Relaxed structures: Fddd TiSi2(111) on P-31c Ti6O(0001)

4 cells of TiSi2(111) on 4 of Ti6O(0001), with [10-1] along [11-20]; the film is strained by +4.5% and −4.3% in the plane and +0.1% along its normal. The learned potential PET-MAD placed the film on the substrate, for up to three pairs of terminations. DFT then relaxed up to 6 Å on each side of the interface, with the rest of the substrate held and the rest of the film rigid, and the same atoms of each slab alone.

The interface (12 O, 64 Si and 104 Ti atoms), relaxed in r2SCAN+rVV10:
180
Lattice="5.0972 0 0 0 17.6573 0 0 0 43.2" pbc="T T F"
O 2.544 1.468 7.471
O 5.093 5.883 7.471
O 2.544 10.297 7.471
O 5.093 14.711 7.471
Ti 3.371 0.051 8.477
Ti 0.902 1.464 8.476
Ti 3.365 2.892 8.48
Ti 0.822 4.465 8.477
Ti 3.45 5.879 8.476
Ti 0.816 7.306 8.48
Ti 3.371 8.879 8.477
Ti 0.902 10.293 8.476
Ti 3.365 11.72 8.48
Ti 0.822 13.293 8.477
Ti 3.45 14.707 8.476
Ti 0.816 16.135 8.48
Ti 4.253 1.482 10.706
Ti 1.679 2.94 10.702
Ti 4.255 4.396 10.704
Ti 1.704 5.896 10.706
Ti 4.228 7.355 10.702
Ti 1.707 8.81 10.704
Ti 4.253 10.311 10.706
Ti 1.679 11.769 10.702
Ti 4.255 13.225 10.704
Ti 1.704 14.725 10.706
Ti 4.228 16.183 10.702
Ti 1.707 17.639 10.704
O 5.096 2.943 11.919
O 2.547 7.358 11.919
O 5.096 11.772 11.919
O 2.547 16.186 11.919
Ti 0.835 1.484 13.155
Ti 3.417 2.949 13.155
Ti 0.846 4.395 13.155
Ti 3.383 5.899 13.155
Ti 0.868 7.364 13.155
Ti 3.394 8.809 13.155
Ti 0.835 10.313 13.155
Ti 3.417 11.778 13.155
Ti 0.846 13.224 13.155
Ti 3.383 14.727 13.155
Ti 0.868 16.192 13.155
Ti 3.394 17.638 13.155
Ti 1.723 0 15.403
Ti 4.24 1.468 15.39
Ti 1.746 2.942 15.394
Ti 4.277 4.423 15.394
Ti 1.688 5.882 15.366
Ti 4.258 7.35 15.389
Ti 1.695 8.858 15.397
Ti 4.21 10.286 15.385
Ti 1.658 11.761 15.398
Ti 4.225 13.293 15.41
Ti 1.647 14.695 15.445
Ti 4.26 16.183 15.411
O 2.576 1.49 16.614
O 0.034 5.907 16.597
O 2.529 10.322 16.612
O 5.04 14.726 16.686
Ti 0.885 1.452 17.79
Ti 3.442 5.755 17.794
Ti 0.925 7.36 17.804
Ti 3.382 11.779 17.786
Ti 3.428 0.069 17.864
Ti 3.465 2.939 17.891
Ti 0.801 4.425 17.857
Ti 3.31 8.88 17.882
Ti 0.859 10.223 17.856
Ti 0.745 13.26 17.949
Ti 3.283 14.766 17.871
Ti 0.772 16.159 17.955
Ti 4.234 7.26 19.836
Ti 1.779 5.881 19.931
Ti 1.858 2.848 19.995
Ti 1.807 11.635 20.044
Ti 1.84 0.075 20.082
Ti 4.34 10.443 20.062
Ti 3.892 13.34 20.075
Ti 3.982 16.14 20.147
Ti 4.418 1.43 20.15
Ti 1.388 14.667 20.36
Ti 4.34 4.411 20.624
Ti 1.743 8.659 20.621
Si 1.63 4.382 21.9
Si 4.184 8.655 21.876
Si 0.312 12.724 21.904
Si 0.177 17.387 21.864
Si 0.32 6.546 21.99
Si 0.915 10.515 22.197
Si 3.455 2.572 22.344
Si 2.339 15.865 22.371
Ti 0.912 2.053 22.772
Ti 2.798 6.493 22.791
Ti 3.447 10.891 22.812
Ti 4.839 15.068 22.846
Ti 3.528 0.168 23.64
Ti 2.229 13.404 23.638
Ti 4.907 4.605 23.792
Ti 0.872 8.734 23.846
Si 1.015 17.225 24.094
Si 2.371 4.025 24.156
Si 3.399 8.541 24.226
Si 4.726 12.817 24.2
Si 4.777 2.176 24.986
Si 2.176 10.981 24.971
Si 3.502 15.414 24.984
Si 1.149 6.509 25.095
Si 2.2 1.711 25.241
Si 4.748 10.531 25.225
Si 3.607 6.135 25.311
Si 0.943 14.937 25.251
Si 0.929 4.287 26.227
Si 3.407 13.112 26.238
Si 4.718 17.533 26.184
Si 2.169 8.687 26.304
Ti 3.486 3.718 26.542
Ti 4.737 8.155 26.532
Ti 0.871 12.553 26.514
Ti 2.174 16.97 26.519
Ti 0.903 1.89 27.458
Ti 2.177 6.304 27.458
Ti 3.451 10.718 27.458
Ti 4.726 15.133 27.458
Si 3.46 1.318 27.779
Si 4.734 5.732 27.779
Si 0.911 10.146 27.779
Si 2.186 14.561 27.779
Si 2.156 3.927 28.726
Si 3.431 8.342 28.726
Si 4.705 12.756 28.726
Si 0.882 17.17 28.726
Si 4.67 3.475 28.976
Si 0.847 7.889 28.976
Si 2.122 12.303 28.976
Si 3.396 16.718 28.976
Si 2.096 1.665 29.919
Si 3.37 6.08 29.919
Si 4.645 10.494 29.919
Si 0.822 14.908 29.919
Ti 4.647 1.1 30.246
Ti 0.824 5.514 30.246
Ti 2.098 9.929 30.246
Ti 3.373 14.343 30.246
Ti 3.344 3.684 31.149
Ti 4.619 8.099 31.149
Ti 0.796 12.513 31.149
Ti 2.07 16.927 31.149
Si 0.826 3.094 31.465
Si 2.101 7.508 31.465
Si 3.375 11.923 31.465
Si 4.649 16.337 31.465
Si 3.262 1.307 32.445
Si 4.536 5.721 32.445
Si 0.713 10.135 32.445
Si 1.988 14.55 32.445
Si 0.713 0.837 32.684
Si 1.988 5.252 32.684
Si 3.262 9.666 32.684
Si 4.536 14.08 32.684
Si 4.503 3.41 33.458
Si 0.68 7.825 33.458
Si 1.954 12.239 33.458
Si 3.228 16.653 33.458
Ti 1.928 2.886 34.022
Ti 3.202 7.301 34.022
Ti 4.476 11.715 34.022
Ti 0.653 16.129 34.022
Ti 4.463 1.033 34.836
Ti 0.64 5.447 34.836
Ti 1.914 9.862 34.836
Ti 3.188 14.276 34.836
Si 1.867 0.588 35.158
Si 3.141 5.002 35.158
Si 4.416 9.416 35.158
Si 0.593 13.831 35.158
Si 4.73 3.311 35.809
Si 0.907 7.726 35.809
Si 2.181 12.14 35.809
Si 3.455 16.554 35.809

The strained slab of Fddd TiSi2(111) alone (64 Si and 32 Ti atoms), relaxed in r2SCAN+rVV10:
96
Lattice="5.0972 0 0 0 17.6573 0 0 0 28" pbc="T T F"
Si 1.982 4.128 6.984
Si 3.255 8.543 6.983
Si 4.534 12.957 6.983
Si 0.712 17.371 6.984
Si 3.6 2.454 7.697
Si 4.873 6.868 7.698
Si 1.053 11.281 7.697
Si 2.327 15.695 7.696
Ti 1.011 1.981 7.989
Ti 2.285 6.395 7.988
Ti 3.561 10.809 7.988
Ti 4.835 15.223 7.988
Ti 3.538 0.135 8.805
Ti 4.813 4.549 8.805
Ti 0.99 8.963 8.806
Ti 2.264 13.378 8.805
Si 2.253 4.054 9.34
Si 3.528 8.469 9.34
Si 4.801 12.883 9.341
Si 0.978 17.297 9.341
Si 4.76 2.18 10.155
Si 0.937 6.594 10.155
Si 2.212 11.009 10.155
Si 3.486 15.423 10.154
Si 2.219 1.724 10.398
Si 3.493 6.138 10.398
Si 4.767 10.553 10.398
Si 0.945 14.967 10.398
Si 0.859 4.3 11.371
Si 2.134 8.714 11.371
Si 3.408 13.129 11.371
Si 4.682 17.543 11.371
Ti 3.422 3.74 11.677
Ti 4.696 8.154 11.677
Ti 0.873 12.569 11.677
Ti 2.147 16.983 11.677
Ti 0.871 1.905 12.607
Ti 2.145 6.32 12.607
Ti 3.42 10.734 12.607
Ti 4.694 15.148 12.607
Si 3.429 1.333 12.928
Si 4.703 5.748 12.928
Si 0.88 10.162 12.928
Si 2.154 14.576 12.928
Si 2.125 3.943 13.876
Si 3.399 8.357 13.876
Si 4.673 12.772 13.876
Si 0.851 17.186 13.876
Si 4.639 3.491 14.125
Si 0.816 7.905 14.125
Si 2.09 12.319 14.125
Si 3.364 16.733 14.125
Si 2.065 1.681 15.068
Si 3.339 6.095 15.068
Si 4.613 10.51 15.068
Si 0.79 14.924 15.068
Ti 4.615 1.116 15.395
Ti 0.793 5.53 15.395
Ti 2.067 9.945 15.395
Ti 3.341 14.359 15.395
Ti 3.313 3.7 16.298
Ti 4.587 8.114 16.298
Ti 0.764 12.529 16.298
Ti 2.039 16.943 16.298
Si 0.795 3.11 16.614
Si 2.069 7.524 16.614
Si 3.344 11.938 16.614
Si 4.618 16.353 16.614
Si 3.23 1.323 17.594
Si 4.505 5.737 17.594
Si 0.682 10.151 17.594
Si 1.956 14.565 17.594
Si 0.682 0.853 17.833
Si 1.956 5.267 17.833
Si 3.231 9.682 17.833
Si 4.505 14.096 17.833
Si 4.471 3.426 18.607
Si 0.648 7.84 18.607
Si 1.923 12.255 18.607
Si 3.197 16.669 18.607
Ti 1.896 2.902 19.171
Ti 3.17 7.317 19.171
Ti 4.445 11.731 19.171
Ti 0.622 16.145 19.171
Ti 4.431 1.049 19.986
Ti 0.608 5.463 19.986
Ti 1.883 9.877 19.986
Ti 3.157 14.292 19.986
Si 1.836 0.604 20.307
Si 3.11 5.018 20.307
Si 4.384 9.432 20.307
Si 0.561 13.846 20.307
Si 4.698 3.327 20.959
Si 0.875 7.741 20.959
Si 2.15 12.156 20.959
Si 3.424 16.57 20.959
